Relaxed point defects in Ba3V2O8 (R-3m)

Each is one defect in a periodic cell, named by the atoms that it adds and removes. Nearby atoms may have rearranged, and its site needn't be the most stable one. Unless it was free, the lattice is the bulk crystal's, which may come from another functional.

One interstitial O atom (Ba3O9V2), relaxed in r2SCAN with the lattice free:
14
Lattice="2.9188 4.9962 0.0324 -0.0014 -9.992 -0.0631 0.0007 13.2783 -7.0966" pbc="T T T"
O 0.08 9.656 -7.012
V 0.082 6.699 -5.503
O 1.625 2.547 -4.943
O 0.083 5.147 -4.86
O 1.457 7.542 -4.911
Ba 0.08 0.004 -4.413
Ba 0.08 3.338 -2.712
O 1.6 0.868 -2.217
O 1.477 5.861 -2.186
O 0.081 -1.718 -2.098
V 0.08 -3.361 -1.601
O 0.82 -6.824 -0.168
O 2.258 -1.844 -0.136
Ba 0.08 0.169 -0.027
